Relaxed structures from a DFT study of Rh(acac)3 adsorbed on Rh(111) precovered with 5.1 O per nm²

They can include metastable forms and reference structures, such as a clean host or a free molecule. Learned potentials proposed many of the starting structures, and made any amorphous part.

A slab (C15H21O14Rh101), relaxed in rev-vdW-DF2 with the first 50 atoms held:
151
Lattice="13.4753 0 0 -6.7377 11.67 0 0 0 30" pbc="T T F"
Rh 0 1.556 6
Rh 2.695 1.556 6
Rh 5.39 1.556 6
Rh 8.085 1.556 6
Rh 10.78 1.556 6
Rh -1.347 3.89 6
Rh 1.348 3.89 6
Rh 4.043 3.89 6
Rh 6.738 3.89 6
Rh 9.433 3.89 6
Rh -2.695 6.224 6
Rh 0 6.224 6
Rh 2.695 6.224 6
Rh 5.39 6.224 6
Rh 8.085 6.224 6
Rh -4.043 8.558 6
Rh -1.347 8.558 6
Rh 1.348 8.558 6
Rh 4.043 8.558 6
Rh 6.738 8.558 6
Rh -5.39 10.892 6
Rh -2.695 10.892 6
Rh 0 10.892 6
Rh 2.695 10.892 6
Rh 5.39 10.892 6
Rh 1.348 0.778 8.2
Rh 4.043 0.778 8.2
Rh 6.738 0.778 8.2
Rh 9.433 0.778 8.2
Rh 12.128 0.778 8.2
Rh 0 3.112 8.2
Rh 2.695 3.112 8.2
Rh 5.39 3.112 8.2
Rh 8.085 3.112 8.2
Rh 10.78 3.112 8.2
Rh -1.347 5.446 8.2
Rh 1.348 5.446 8.2
Rh 4.043 5.446 8.2
Rh 6.738 5.446 8.2
Rh 9.433 5.446 8.2
Rh -2.695 7.78 8.2
Rh 0 7.78 8.2
Rh 2.695 7.78 8.2
Rh 5.39 7.78 8.2
Rh 8.085 7.78 8.2
Rh -4.043 10.114 8.2
Rh -1.347 10.114 8.2
Rh 1.348 10.114 8.2
Rh 4.043 10.114 8.2
Rh 6.738 10.114 8.2
Rh -1.339 2.332 10.326
Rh 1.349 7.007 10.331
Rh 1.341 11.667 10.311
Rh 0.002 0.013 10.426
Rh 2.69 0.007 10.35
Rh 1.351 2.344 10.391
Rh 4.044 2.344 10.357
Rh 6.733 2.33 10.398
Rh 9.434 2.323 10.363
Rh -2.695 4.678 10.376
Rh 0.003 4.671 10.402
Rh 2.71 4.664 10.371
Rh 5.393 4.664 10.356
Rh 8.073 4.662 10.36
Rh -1.343 6.997 10.369
Rh 4.026 7.017 10.388
Rh 6.715 6.986 10.382
Rh 9.407 6.999 10.399
Rh -2.697 9.341 10.398
Rh -0.024 9.343 10.377
Rh 2.676 9.345 10.387
Rh 5.373 9.337 10.36
Rh 8.078 9.327 10.366
Rh -1.354 11.666 10.376
Rh 4.058 11.658 10.386
Rh 5.387 1.581 12.531
Rh 9.445 3.887 12.486
Rh 5.329 6.275 12.518
Rh 6.725 8.524 12.506
Rh 10.792 1.534 12.552
Rh 8.096 1.563 12.571
Rh -1.39 3.912 12.595
Rh 1.386 3.891 12.642
Rh -2.7 6.176 12.579
Rh 2.705 6.226 12.559
Rh 8.036 6.208 12.592
Rh -4.08 8.521 12.648
Rh 1.337 8.574 12.554
Rh 3.935 8.578 12.632
Rh -5.409 10.866 12.555
Rh 0.01 10.913 12.582
Rh 2.685 10.906 12.555
Rh -0.001 1.515 12.704
Rh 2.732 1.592 12.67
Rh 6.803 3.851 12.667
Rh 4.151 3.963 12.658
Rh 0.005 6.205 12.711
Rh -1.354 8.6 12.689
Rh 5.423 10.789 12.662
Rh -2.655 10.918 12.723
O 12.011 2.368 13.848
O 8.092 0.028 13.852
O 4.153 0.877 13.915
O 1.375 2.329 13.898
O 1.445 5.468 13.89
O -2.745 7.649 13.861
O 0.072 7.87 13.878
O -4.149 10.135 13.854
O 4.879 5.974 14.533
O 6.449 8.707 14.502
C 4.801 4.576 14.634
C 5.536 9.765 14.603
C 6.107 3.899 14.703
C 7.418 4.492 14.711
O 7.67 5.846 14.687
C 4.124 9.298 14.707
H 3.415 10.144 14.735
H 9.528 3.967 14.853
H 6.062 2.88 15.103
H 8.402 2.645 15.317
C 8.56 3.731 15.342
H 2.769 4.562 15.392
H 7.045 11.109 15.393
H 3.63 3.002 15.546
H 12.102 0.035 15.573
C 3.739 4.095 15.601
C 6.007 10.813 15.597
Rh 6.25 6.994 15.665
H 1.929 7.323 15.786
C 3.755 8.404 15.795
H 1.696 9.084 15.784
C 2.316 8.275 16.19
H 8.665 4.072 16.388
O 4.586 7.767 16.517
H 4.053 4.373 16.622
H 5.969 10.371 16.611
O 7.668 7.998 16.658
O 6.143 5.511 17.013
H -3.179 8.188 17.205
H 2.235 8.23 17.285
C 8.335 7.486 17.619
C 6.967 5.42 17.999
C -3.926 8.283 18.01
H -4.186 9.348 18.08
H 6.706 3.308 18.267
C 8.028 6.283 18.287
C 6.71 4.223 18.878
H -3.489 7.938 18.953
H 8.666 6.013 19.127
H 5.711 4.313 19.33
H 7.458 4.128 19.673

A slab (C15H21O14Rh101), relaxed in rev-vdW-DF2 with the first 50 atoms held:
151
Lattice="13.4753 0 0 -6.7377 11.67 0 0 0 30" pbc="T T F"
Rh 0 1.556 6
Rh 2.695 1.556 6
Rh 5.39 1.556 6
Rh 8.085 1.556 6
Rh 10.78 1.556 6
Rh -1.347 3.89 6
Rh 1.348 3.89 6
Rh 4.043 3.89 6
Rh 6.738 3.89 6
Rh 9.433 3.89 6
Rh -2.695 6.224 6
Rh 0 6.224 6
Rh 2.695 6.224 6
Rh 5.39 6.224 6
Rh 8.085 6.224 6
Rh -4.043 8.558 6
Rh -1.347 8.558 6
Rh 1.348 8.558 6
Rh 4.043 8.558 6
Rh 6.738 8.558 6
Rh -5.39 10.892 6
Rh -2.695 10.892 6
Rh 0 10.892 6
Rh 2.695 10.892 6
Rh 5.39 10.892 6
Rh 1.348 0.778 8.2
Rh 4.043 0.778 8.2
Rh 6.738 0.778 8.2
Rh 9.433 0.778 8.2
Rh 12.128 0.778 8.2
Rh 0 3.112 8.2
Rh 2.695 3.112 8.2
Rh 5.39 3.112 8.2
Rh 8.085 3.112 8.2
Rh 10.78 3.112 8.2
Rh -1.347 5.446 8.2
Rh 1.348 5.446 8.2
Rh 4.043 5.446 8.2
Rh 6.738 5.446 8.2
Rh 9.433 5.446 8.2
Rh -2.695 7.78 8.2
Rh 0 7.78 8.2
Rh 2.695 7.78 8.2
Rh 5.39 7.78 8.2
Rh 8.085 7.78 8.2
Rh -4.043 10.114 8.2
Rh -1.347 10.114 8.2
Rh 1.348 10.114 8.2
Rh 4.043 10.114 8.2
Rh 6.738 10.114 8.2
Rh 2.686 0.007 10.338
Rh 1.353 7.012 10.336
Rh 1.341 11.661 10.337
Rh 4.06 11.654 10.341
Rh 1.354 2.34 10.387
Rh 4.056 2.344 10.376
Rh 6.736 2.33 10.405
Rh 9.421 2.325 10.363
Rh 12.121 2.326 10.364
Rh -2.689 4.672 10.379
Rh 0.001 4.679 10.368
Rh 2.705 4.658 10.384
Rh 5.394 4.66 10.364
Rh 8.08 4.665 10.372
Rh -1.341 7.001 10.367
Rh 4.027 7.012 10.385
Rh 6.717 6.986 10.38
Rh 9.412 6.996 10.398
Rh -2.696 9.342 10.392
Rh 2.683 9.342 10.385
Rh 5.378 9.329 10.361
Rh 8.079 9.326 10.369
Rh -0.022 9.352 10.388
Rh -6.738 11.668 10.386
Rh -1.364 11.667 10.367
Rh 9.496 3.912 12.508
Rh 5.335 6.274 12.518
Rh 6.728 8.531 12.499
Rh 2.718 10.888 12.543
Rh -0.002 1.514 12.574
Rh 10.798 1.513 12.56
Rh 2.701 1.617 12.577
Rh 5.393 1.603 12.645
Rh -1.372 3.888 12.597
Rh -2.676 6.175 12.587
Rh 2.706 6.239 12.553
Rh 8.049 6.22 12.591
Rh -4.09 8.526 12.636
Rh 1.348 8.643 12.571
Rh 3.947 8.578 12.631
Rh -5.431 10.92 12.569
Rh -0.029 10.902 12.6
Rh 8.112 1.564 12.65
Rh 1.392 3.856 12.674
Rh 6.816 3.902 12.661
Rh 4.127 3.955 12.667
Rh 0.013 6.244 12.705
Rh -1.353 8.618 12.685
Rh 5.45 10.811 12.652
Rh -2.723 10.908 12.719
O -0.086 3.046 13.846
O 6.738 0.741 13.861
O 9.54 0.744 13.86
O 3.964 0.899 13.884
O 1.457 5.473 13.866
O -2.737 7.667 13.852
O 0.082 7.896 13.875
O -4.191 10.132 13.854
O 4.885 5.993 14.535
O 6.461 8.732 14.494
C 4.815 4.598 14.644
C 5.546 9.788 14.598
C 6.124 3.929 14.705
C 7.434 4.524 14.705
O 7.687 5.878 14.684
C 4.136 9.317 14.7
H 3.425 10.161 14.735
H 9.542 3.966 14.792
H 6.089 2.907 15.098
H 8.412 2.68 15.338
C 8.583 3.763 15.32
H 2.787 4.576 15.412
H -6.432 11.139 15.399
H 12.09 0.045 15.579
H 3.661 3.022 15.573
C 3.761 4.117 15.62
C 6.008 10.832 15.6
Rh 6.267 7.02 15.658
H 1.946 7.34 15.784
C 3.77 8.423 15.791
H 1.71 9.099 15.788
C 2.332 8.291 16.19
H 8.738 4.142 16.347
O 4.604 7.792 16.514
H 4.079 4.404 16.638
O 7.708 8.016 16.628
H 5.971 10.383 16.611
O 6.173 5.542 17.014
H -3.107 8.139 17.023
H 2.256 8.242 17.285
C 8.42 7.476 17.54
C -3.805 8.244 17.87
C 7.041 5.425 17.959
H -4.036 9.314 17.963
H 6.775 3.314 18.215
C 8.131 6.266 18.203
C 6.805 4.223 18.835
H -3.323 7.879 18.784
H 8.808 5.972 19.003
H 5.822 4.314 19.322
H 7.579 4.115 19.603

A slab (C15H21O14Rh101), relaxed in rev-vdW-DF2 with the first 50 atoms held:
151
Lattice="13.4753 0 0 -6.7377 11.67 0 0 0 30" pbc="T T F"
Rh 0 1.556 6
Rh 2.695 1.556 6
Rh 5.39 1.556 6
Rh 8.085 1.556 6
Rh 10.78 1.556 6
Rh -1.347 3.89 6
Rh 1.348 3.89 6
Rh 4.043 3.89 6
Rh 6.738 3.89 6
Rh 9.433 3.89 6
Rh -2.695 6.224 6
Rh 0 6.224 6
Rh 2.695 6.224 6
Rh 5.39 6.224 6
Rh 8.085 6.224 6
Rh -4.043 8.558 6
Rh -1.347 8.558 6
Rh 1.348 8.558 6
Rh 4.043 8.558 6
Rh 6.738 8.558 6
Rh -5.39 10.892 6
Rh -2.695 10.892 6
Rh 0 10.892 6
Rh 2.695 10.892 6
Rh 5.39 10.892 6
Rh 1.348 0.778 8.2
Rh 4.043 0.778 8.2
Rh 6.738 0.778 8.2
Rh 9.433 0.778 8.2
Rh 12.128 0.778 8.2
Rh 0 3.112 8.2
Rh 2.695 3.112 8.2
Rh 5.39 3.112 8.2
Rh 8.085 3.112 8.2
Rh 10.78 3.112 8.2
Rh -1.347 5.446 8.2
Rh 1.348 5.446 8.2
Rh 4.043 5.446 8.2
Rh 6.738 5.446 8.2
Rh 9.433 5.446 8.2
Rh -2.695 7.78 8.2
Rh 0 7.78 8.2
Rh 2.695 7.78 8.2
Rh 5.39 7.78 8.2
Rh 8.085 7.78 8.2
Rh -4.043 10.114 8.2
Rh -1.347 10.114 8.2
Rh 1.348 10.114 8.2
Rh 4.043 10.114 8.2
Rh 6.738 10.114 8.2
Rh 2.694 0.011 10.345
Rh 9.429 2.334 10.339
Rh 1.348 7.019 10.346
Rh -0.022 9.334 10.337
Rh 1.333 11.668 10.348
Rh 10.797 0.001 10.364
Rh 1.357 2.342 10.37
Rh 4.047 2.345 10.372
Rh 6.737 2.339 10.404
Rh 12.134 2.312 10.377
Rh -2.696 4.686 10.352
Rh -0.006 4.654 10.368
Rh 2.706 4.663 10.383
Rh 5.398 4.663 10.363
Rh 8.082 4.658 10.399
Rh -1.34 7.002 10.371
Rh 4.02 7.019 10.384
Rh 6.715 6.982 10.389
Rh 9.401 7.001 10.402
Rh -2.701 9.342 10.39
Rh 5.382 9.334 10.365
Rh 8.076 9.322 10.367
Rh 2.688 9.356 10.382
Rh -6.732 11.668 10.396
Rh -1.353 11.667 10.38
Rh -1.379 3.906 12.542
Rh 9.474 3.911 12.545
Rh 5.321 6.282 12.514
Rh 6.732 8.521 12.513
Rh -5.41 10.866 12.548
Rh 2.715 10.925 12.516
Rh 0.021 1.512 12.579
Rh 8.045 1.517 12.597
Rh 5.431 1.562 12.555
Rh 4.137 3.971 12.645
Rh -2.675 6.246 12.552
Rh 0.005 6.175 12.554
Rh 8.042 6.187 12.61
Rh 2.66 6.258 12.566
Rh 1.342 8.601 12.569
Rh 3.953 8.591 12.623
Rh -0.027 10.866 12.578
Rh 10.829 1.512 12.715
Rh 2.722 1.637 12.686
Rh 6.818 3.842 12.69
Rh 1.345 3.89 12.679
Rh -4.059 8.522 12.679
Rh -1.321 8.542 12.704
Rh 5.458 10.808 12.661
Rh -2.71 10.945 12.706
O 10.822 3.19 13.85
O 9.353 0.725 13.87
O 4.14 0.894 13.904
O 1.253 2.292 13.904
O 1.332 5.543 13.88
O -2.695 7.668 13.899
O 0.094 9.395 13.891
O -4.16 10.141 13.861
O 4.829 6.007 14.518
O 6.439 8.716 14.507
C 4.735 4.609 14.617
C 5.535 9.786 14.604
C 6.031 3.921 14.703
O 7.615 5.847 14.719
C 4.115 9.335 14.691
H 3.418 10.191 14.716
C 7.347 4.499 14.786
H 5.965 2.906 15.112
H 8.348 2.665 15.401
H 9.398 4.111 15.36
H 2.696 4.622 15.357
H 7.042 11.126 15.405
H 3.532 3.05 15.515
H 12.094 0.042 15.588
C 8.388 3.748 15.579
C 3.657 4.141 15.574
C 6.005 10.825 15.607
Rh 6.193 7.014 15.675
H 1.887 7.382 15.714
C 3.717 8.446 15.773
H 1.66 9.145 15.757
C 2.272 8.323 16.148
O 4.53 7.803 16.508
H 8.189 3.943 16.647
H 3.965 4.411 16.598
H 5.967 10.374 16.617
O 7.58 8.011 16.716
O 6.009 5.544 17.029
H 2.179 8.246 17.239
H -3.374 8.289 17.552
C 8.116 7.557 17.783
C 6.705 5.512 18.111
C -4.199 8.379 18.277
H -4.482 9.44 18.309
H 6.367 3.419 18.446
C 7.717 6.401 18.483
C 6.345 4.361 19.015
H -3.851 8.053 19.264
H 5.315 4.495 19.377
H 8.245 6.183 19.409
H 7.02 4.285 19.874

A slab (C15H21O14Rh101), relaxed in rev-vdW-DF2 with the first 50 atoms held:
151
Lattice="13.4753 0 0 -6.7377 11.67 0 0 0 30" pbc="T T F"
Rh 0 1.556 6
Rh 2.695 1.556 6
Rh 5.39 1.556 6
Rh 8.085 1.556 6
Rh 10.78 1.556 6
Rh -1.347 3.89 6
Rh 1.348 3.89 6
Rh 4.043 3.89 6
Rh 6.738 3.89 6
Rh 9.433 3.89 6
Rh -2.695 6.224 6
Rh 0 6.224 6
Rh 2.695 6.224 6
Rh 5.39 6.224 6
Rh 8.085 6.224 6
Rh -4.043 8.558 6
Rh -1.347 8.558 6
Rh 1.348 8.558 6
Rh 4.043 8.558 6
Rh 6.738 8.558 6
Rh -5.39 10.892 6
Rh -2.695 10.892 6
Rh 0 10.892 6
Rh 2.695 10.892 6
Rh 5.39 10.892 6
Rh 1.348 0.778 8.2
Rh 4.043 0.778 8.2
Rh 6.738 0.778 8.2
Rh 9.433 0.778 8.2
Rh 12.128 0.778 8.2
Rh 0 3.112 8.2
Rh 2.695 3.112 8.2
Rh 5.39 3.112 8.2
Rh 8.085 3.112 8.2
Rh 10.78 3.112 8.2
Rh -1.347 5.446 8.2
Rh 1.348 5.446 8.2
Rh 4.043 5.446 8.2
Rh 6.738 5.446 8.2
Rh 9.433 5.446 8.2
Rh -2.695 7.78 8.2
Rh 0 7.78 8.2
Rh 2.695 7.78 8.2
Rh 5.39 7.78 8.2
Rh 8.085 7.78 8.2
Rh -4.043 10.114 8.2
Rh -1.347 10.114 8.2
Rh 1.348 10.114 8.2
Rh 4.043 10.114 8.2
Rh 6.738 10.114 8.2
Rh -0.001 0.009 10.348
Rh 1.349 2.334 10.32
Rh 8.084 4.672 10.321
Rh 10.772 4.665 10.346
Rh -2.696 9.336 10.322
Rh 2.693 9.333 10.321
Rh 1.354 11.666 10.344
Rh 5.373 0 10.36
Rh -1.349 2.347 10.388
Rh 4.036 2.336 10.405
Rh 6.733 2.341 10.36
Rh 9.421 2.33 10.389
Rh 0.007 4.669 10.359
Rh 2.692 4.663 10.353
Rh 5.397 4.67 10.352
Rh -4.034 6.993 10.4
Rh -1.341 7.017 10.36
Rh 1.347 7.008 10.407
Rh 4.036 7.007 10.355
Rh 6.735 6.998 10.405
Rh -5.384 9.323 10.36
Rh 5.385 9.329 10.363
Rh 0.003 9.352 10.401
Rh -4.058 11.666 10.399
Rh 4.049 11.664 10.388
Rh 10.779 1.556 12.535
Rh 2.726 1.537 12.592
Rh 8.1 1.516 12.583
Rh -0.028 1.598 12.595
Rh 5.376 1.58 12.61
Rh 9.412 3.849 12.599
Rh -1.391 3.896 12.587
Rh 1.347 3.869 12.582
Rh 4.108 3.894 12.591
Rh 6.749 3.911 12.588
Rh -2.668 6.21 12.568
Rh 0.022 6.223 12.609
Rh 2.656 6.168 12.597
Rh 5.353 6.281 12.597
Rh 8.08 6.265 12.594
Rh -4.022 8.511 12.601
Rh 1.308 8.541 12.602
Rh 6.725 8.537 12.61
Rh -1.317 8.606 12.602
Rh 4.017 8.568 12.583
Rh -5.422 10.873 12.585
Rh -2.761 10.897 12.602
Rh -0.003 10.931 12.571
Rh 2.73 10.897 12.601
Rh 5.409 10.929 12.585
O 1.361 2.32 13.825
O 8.095 4.689 13.821
O -2.695 9.337 13.839
O 2.668 9.335 13.822
O 6.734 0.795 13.854
O -1.341 5.438 13.854
O 4.034 5.448 13.852
O 6.712 10.105 13.852
H -3.933 7.052 15.146
H 3.763 1.429 15.487
H 12.7 0.828 15.589
H 1.511 1.006 15.692
H -1.987 11.615 15.662
H -2.861 5.863 15.953
C 9.713 6.475 16.072
H 5.261 10.919 16.07
C 4.101 0.659 16.192
H 8.837 5.82 16.198
C 12.592 0.109 16.412
C 1.632 0.221 16.437
C -3.787 11.593 16.821
C -6.288 11.301 16.92
H 4.714 1.127 16.978
H 12.04 0.586 17.237
C -3.667 7.426 17.228
O -4.662 8.23 17.327
O -3.43 10.725 17.696
H -1.793 6.633 17.841
O 7.109 10.374 17.803
C -2.563 7.359 18.095
Rh -4.75 9.648 18.722
C -2.383 8.082 19.284
H -0.556 7.006 19.748
O 7.48 8.455 19.747
O -3.183 8.961 19.767
O -4.871 11.172 20.013
C -1.158 7.84 20.126
H -0.544 8.753 20.133
H 5.079 7.623 20.51
C 6.79 8.88 20.736
C -5.728 11.193 20.968
H 0.787 1.647 21.075
H -1.456 7.641 21.164
C 5.819 7.868 21.286
C 6.871 10.157 21.323
H 6.355 6.939 21.527
C 1.005 0.809 21.752
H 2.006 0.984 22.171
H 5.3 8.234 22.179
H 6.208 10.347 22.165
H 0.268 0.796 22.563
